Relaxed structures from a DFT study of cyclo[C(CH2CH3)CH2CH2CHCH] adsorbed on Al/Ni-terminated NiAl(110)

They can include metastable forms and reference structures, such as a clean host or a free molecule. Learned potentials proposed many of the starting structures, and made any amorphous part.

A slab (Al32C7H11Ni32), relaxed in rev-vdW-DF2 with the first 32 atoms held:
82
Lattice="9.9787 0 0 -3.3262 9.408 0 0 0 25" pbc="T T F"
Ni 0 0 6
Al 2.495 0 6
Ni 4.989 0 6
Al 7.484 0 6
Al -0.832 2.352 6
Ni 1.663 2.352 6
Al 4.158 2.352 6
Ni 6.652 2.352 6
Ni -1.663 4.704 6
Al 0.832 4.704 6
Ni 3.326 4.704 6
Al 5.821 4.704 6
Al -2.495 7.056 6
Ni 0 7.056 6
Al 2.495 7.056 6
Ni 4.989 7.056 6
Al 0.832 1.176 8.037
Ni 3.326 1.176 8.037
Al 5.821 1.176 8.037
Ni 8.316 1.176 8.037
Ni 0 3.528 8.037
Al 2.495 3.528 8.037
Ni 4.989 3.528 8.037
Al 7.484 3.528 8.037
Al -0.832 5.88 8.037
Ni 1.663 5.88 8.037
Al 4.158 5.88 8.037
Ni 6.653 5.88 8.037
Ni -1.663 8.232 8.037
Al 0.832 8.232 8.037
Ni 3.326 8.232 8.037
Al 5.821 8.232 8.037
Ni 4.982 0.004 10.029
Ni 9.969 0 10.03
Ni 6.666 2.342 10.037
Ni 1.653 2.366 10.047
Ni 3.324 4.709 10.026
Ni 4.997 7.044 10.023
Al -2.49 7.055 10.047
Ni 0.016 7.065 10.014
Al 2.503 7.062 10.045
Al 4.153 9.394 10.047
Al 2.494 0.003 10.051
Al -0.822 2.363 10.108
Al 4.16 2.353 10.05
Al 0.824 4.692 10.095
Al 5.823 4.695 10.051
Ni 8.323 4.679 10.08
Ni 8.286 1.108 11.978
Ni 3.322 1.181 11.977
Ni 4.999 3.52 11.981
Ni 1.702 5.924 11.97
Ni 6.667 5.864 11.963
Ni -1.662 8.24 11.98
Ni 3.328 8.222 11.983
Al 0.832 1.163 12.11
Al 5.806 1.164 12.148
Al 2.523 3.537 12.128
Al -0.812 5.926 12.083
Ni 0.013 3.531 12.209
Al 7.472 3.505 12.198
Al 4.176 5.875 12.161
Al 0.832 8.243 12.171
Al 5.828 8.199 12.155
H 8.313 1.168 14.232
C -0.108 3.603 14.3
H 0.672 4.338 14.536
H 0.745 1.54 14.617
H 8.164 5.065 14.64
C 8.508 4.029 14.693
H 5.744 4.966 14.913
H 5.725 2.438 15.033
C 0.039 2.266 15.054
C 8.582 1.745 15.166
C 7.766 3.003 15.213
C 6.362 3.038 15.719
C 5.765 4.434 15.877
H 8.403 1.057 16.006
H 0.414 2.494 16.072
H 4.731 4.376 16.246
H 6.351 5.037 16.588
H 6.326 2.492 16.679

A slab (Al32C7H11Ni32), relaxed in rev-vdW-DF2 with the first 32 atoms held:
82
Lattice="9.9787 0 0 -3.3262 9.408 0 0 0 25" pbc="T T F"
Ni 0 0 6
Al 2.495 0 6
Ni 4.989 0 6
Al 7.484 0 6
Al -0.832 2.352 6
Ni 1.663 2.352 6
Al 4.158 2.352 6
Ni 6.652 2.352 6
Ni -1.663 4.704 6
Al 0.832 4.704 6
Ni 3.326 4.704 6
Al 5.821 4.704 6
Al -2.495 7.056 6
Ni 0 7.056 6
Al 2.495 7.056 6
Ni 4.989 7.056 6
Al 0.832 1.176 8.037
Ni 3.326 1.176 8.037
Al 5.821 1.176 8.037
Ni 8.316 1.176 8.037
Ni 0 3.528 8.037
Al 2.495 3.528 8.037
Ni 4.989 3.528 8.037
Al 7.484 3.528 8.037
Al -0.832 5.88 8.037
Ni 1.663 5.88 8.037
Al 4.158 5.88 8.037
Ni 6.653 5.88 8.037
Ni -1.663 8.232 8.037
Al 0.832 8.232 8.037
Ni 3.326 8.232 8.037
Al 5.821 8.232 8.037
Ni 0.003 0.003 10.022
Ni 4.983 0.002 10.015
Ni 6.657 2.347 10.025
Ni 1.665 2.35 10.025
Al 4.154 2.353 10.049
Ni -1.653 4.706 10.014
Al 0.836 4.697 10.041
Al -2.496 7.06 10.045
Ni -0.011 7.06 10.015
Al 4.163 9.407 10.044
Al -0.829 2.352 10.052
Ni 3.342 4.725 10.113
Al 5.824 4.704 10.066
Ni 4.975 7.032 10.079
Al 2.495 7.056 10.064
Al -0.831 9.407 10.052
Ni 1.631 5.865 11.944
Ni 3.331 1.166 11.974
Ni 8.321 1.173 11.975
Ni 0.013 3.525 11.971
Ni 5.016 3.487 11.96
Ni 6.684 5.892 11.96
Ni -1.656 8.229 11.977
Ni 3.338 8.254 11.956
Al 0.838 1.172 12.15
Al 5.827 1.157 12.144
Al 7.507 3.529 12.132
Al 0.839 8.226 12.148
Al 5.837 8.242 12.139
Al 2.499 3.507 12.19
Al -0.829 5.877 12.152
Al 4.17 5.879 12.426
H 5.132 3.187 14.301
C 3.967 5.815 14.527
H 6.145 5.36 14.74
H 1.8 5.188 14.796
H 3.787 6.869 14.788
H 0.571 3.013 14.872
C 2.851 4.901 14.867
H 2.725 1.657 15.041
C 5.176 5.167 15.229
C 3.297 3.686 15.297
C 4.803 3.678 15.259
C 2.51 2.496 15.737
C 1.004 2.715 15.841
H 5.271 3.102 16.073
H 0.494 1.794 16.16
H 5.239 5.55 16.265
H 0.768 3.506 16.57
H 2.912 2.156 16.71

A slab (Al32C7H11Ni32), relaxed in rev-vdW-DF2 with the first 32 atoms held:
82
Lattice="9.9787 0 0 -3.3262 9.408 0 0 0 25" pbc="T T F"
Ni 0 0 6
Al 2.495 0 6
Ni 4.989 0 6
Al 7.484 0 6
Al -0.832 2.352 6
Ni 1.663 2.352 6
Al 4.158 2.352 6
Ni 6.652 2.352 6
Ni -1.663 4.704 6
Al 0.832 4.704 6
Ni 3.326 4.704 6
Al 5.821 4.704 6
Al -2.495 7.056 6
Ni 0 7.056 6
Al 2.495 7.056 6
Ni 4.989 7.056 6
Al 0.832 1.176 8.037
Ni 3.326 1.176 8.037
Al 5.821 1.176 8.037
Ni 8.316 1.176 8.037
Ni 0 3.528 8.037
Al 2.495 3.528 8.037
Ni 4.989 3.528 8.037
Al 7.484 3.528 8.037
Al -0.832 5.88 8.037
Ni 1.663 5.88 8.037
Al 4.158 5.88 8.037
Ni 6.653 5.88 8.037
Ni -1.663 8.232 8.037
Al 0.832 8.232 8.037
Ni 3.326 8.232 8.037
Al 5.821 8.232 8.037
Al 2.49 0.001 10.046
Al -0.828 2.345 10.041
Ni 6.661 2.353 10.015
Al 5.819 4.709 10.045
Ni 8.304 4.71 10.014
Ni -0.006 7.058 10.014
Al 2.5 7.055 10.044
Ni 4.991 7.06 10.024
Ni -3.326 9.406 10.026
Ni 1.667 9.403 10.025
Al 7.485 -0.001 10.051
Ni 1.677 2.372 10.12
Al 4.16 2.352 10.064
Al 0.831 4.704 10.064
Ni 3.312 4.682 10.078
Al 7.483 7.055 10.051
Ni -0.034 3.515 11.942
Ni 3.349 1.133 11.954
Ni 8.322 1.173 11.967
Ni 5.019 3.54 11.96
Ni 1.675 5.902 11.955
Ni 6.659 5.88 11.976
Ni -1.66 8.223 11.968
Ni 3.331 8.23 11.976
Al 5.839 1.178 12.137
Al 7.484 3.526 12.147
Al -0.825 5.876 12.146
Al 4.173 5.89 12.141
Al 0.837 8.214 12.143
Al 0.831 1.154 12.203
Al 5.825 8.231 12.154
Al 2.514 3.528 12.423
H 3.334 0.742 14.328
C 2.253 3.435 14.514
H 0.051 2.884 14.676
C 1.091 2.56 14.784
H 4.397 2.879 14.809
H 2.101 4.489 14.791
H -2.434 8.67 15.104
C 1.462 1.316 15.207
H 9.518 0.391 15.292
C 2.968 1.249 15.26
C 3.403 2.724 15.258
C 0.573 0.188 15.621
H 3.366 0.661 16.102
H 3.441 3.097 16.299
C -2.732 9.349 17.138
H 6.596 8.502 17.4
H -1.718 9.116 17.492
H 0.241 0.829 17.682

A slab (Al32C7H11Ni32), relaxed in rev-vdW-DF2 with the first 32 atoms held:
82
Lattice="9.9787 0 0 -3.3262 9.408 0 0 0 25" pbc="T T F"
Ni 0 0 6
Al 2.495 0 6
Ni 4.989 0 6
Al 7.484 0 6
Al -0.832 2.352 6
Ni 1.663 2.352 6
Al 4.158 2.352 6
Ni 6.652 2.352 6
Ni -1.663 4.704 6
Al 0.832 4.704 6
Ni 3.326 4.704 6
Al 5.821 4.704 6
Al -2.495 7.056 6
Ni 0 7.056 6
Al 2.495 7.056 6
Ni 4.989 7.056 6
Al 0.832 1.176 8.037
Ni 3.326 1.176 8.037
Al 5.821 1.176 8.037
Ni 8.316 1.176 8.037
Ni 0 3.528 8.037
Al 2.495 3.528 8.037
Ni 4.989 3.528 8.037
Al 7.484 3.528 8.037
Al -0.832 5.88 8.037
Ni 1.663 5.88 8.037
Al 4.158 5.88 8.037
Ni 6.653 5.88 8.037
Ni -1.663 8.232 8.037
Al 0.832 8.232 8.037
Ni 3.326 8.232 8.037
Al 5.821 8.232 8.037
Ni 4.979 0.015 10.048
Ni 6.651 2.357 10.025
Ni -1.655 4.691 10.023
Al 0.837 4.702 10.047
Ni 3.343 4.713 10.014
Al 5.83 4.71 10.045
Al 7.48 7.042 10.046
Ni -0.009 7.055 10.029
Ni 4.983 7.06 10.029
Ni -3.312 9.397 10.037
Al 2.505 0.011 10.108
Al 7.487 0.001 10.05
Al -0.829 2.342 10.051
Ni 1.67 2.326 10.079
Al 4.15 2.341 10.094
Al 2.495 7.059 10.051
Ni 8.326 1.168 11.981
Ni 0.016 3.51 11.963
Ni 5.029 3.572 11.969
Ni 1.666 5.887 11.979
Ni 6.655 5.869 11.983
Ni -1.688 8.16 11.977
Ni 3.324 8.238 11.978
Al 5.85 1.185 12.128
Al 2.515 3.574 12.083
Al 0.834 8.218 12.107
Al 5.809 8.219 12.149
Al 0.822 1.149 12.2
Ni 3.34 1.184 12.206
Al 7.503 3.523 12.16
Al -0.822 5.844 12.154
Al 4.16 5.891 12.171
H -1.598 8.198 14.225
C 3.204 1.272 14.294
H 3.958 2.033 14.53
H 1.447 2.675 14.64
H 0.803 8.648 14.611
C 1.826 1.65 14.69
H 8.994 2.469 14.896
C 0.071 9.349 15.049
H 5.761 9.353 15.042
C 1.122 0.599 15.213
C -1.345 8.778 15.161
C 9.699 0.58 15.72
C 9.041 1.949 15.865
H -1.499 8.081 15.999
H 3.765 0.181 16.066
H 8.012 1.849 16.238
H -0.378 2.585 16.567
H 9.688 0.042 16.686

A slab (Al32C7H11Ni32), relaxed in rev-vdW-DF2 with the first 32 atoms held:
82
Lattice="9.9787 0 0 -3.3262 9.408 0 0 0 25" pbc="T T F"
Ni 0 0 6
Al 2.495 0 6
Ni 4.989 0 6
Al 7.484 0 6
Al -0.832 2.352 6
Ni 1.663 2.352 6
Al 4.158 2.352 6
Ni 6.652 2.352 6
Ni -1.663 4.704 6
Al 0.832 4.704 6
Ni 3.326 4.704 6
Al 5.821 4.704 6
Al -2.495 7.056 6
Ni 0 7.056 6
Al 2.495 7.056 6
Ni 4.989 7.056 6
Al 0.832 1.176 8.037
Ni 3.326 1.176 8.037
Al 5.821 1.176 8.037
Ni 8.316 1.176 8.037
Ni 0 3.528 8.037
Al 2.495 3.528 8.037
Ni 4.989 3.528 8.037
Al 7.484 3.528 8.037
Al -0.832 5.88 8.037
Ni 1.663 5.88 8.037
Al 4.158 5.88 8.037
Ni 6.653 5.88 8.037
Ni -1.663 8.232 8.037
Al 0.832 8.232 8.037
Ni 3.326 8.232 8.037
Al 5.821 8.232 8.037
Ni 4.978 0.003 10.046
Al 7.483 0.002 10.047
Ni 6.652 2.363 10.016
Ni -1.655 4.702 10.032
Al 0.835 4.706 10.048
Ni 3.333 4.691 10.041
Al 5.83 4.717 10.04
Al 7.479 7.049 10.05
Ni -0.009 7.055 10.027
Ni 4.981 7.064 10.028
Ni -3.323 9.399 10.024
Al 2.504 0.01 10.094
Al 4.149 2.334 10.107
Al -0.83 2.351 10.051
Ni 1.688 2.351 10.065
Al 2.492 7.052 10.052
Ni 8.312 1.173 11.977
Ni 0.007 3.533 11.967
Ni 5.03 3.587 11.955
Ni 1.662 5.873 11.983
Ni 6.653 5.878 11.986
Ni -1.695 8.187 11.974
Ni 3.317 8.241 11.972
Al 0.807 1.163 12.097
Al 5.843 1.192 12.105
Al 4.158 5.9 12.149
Al 0.83 8.207 12.124
Ni 3.323 1.164 12.205
Al 2.486 3.544 12.19
Al 7.497 3.528 12.168
Al -0.829 5.87 12.173
Al 5.806 8.228 12.164
C 3.449 1.251 14.291
H 4.468 0.905 14.519
H 0.489 1.498 14.495
H 3.972 3.435 14.588
H -1.315 8.968 14.594
C 3.208 2.659 14.688
H 2.608 5.599 14.824
C 2.367 0.482 15.078
H 0.477 4.315 15.163
C 1.259 1.521 15.309
C 1.987 2.837 15.275
C 1.366 4.091 15.791
C 2.282 5.309 15.837
H 2.796 0.199 16.059
H 0.688 1.364 16.238
H 1.76 6.175 16.267
H 3.18 5.113 16.443
H 0.954 3.884 16.796
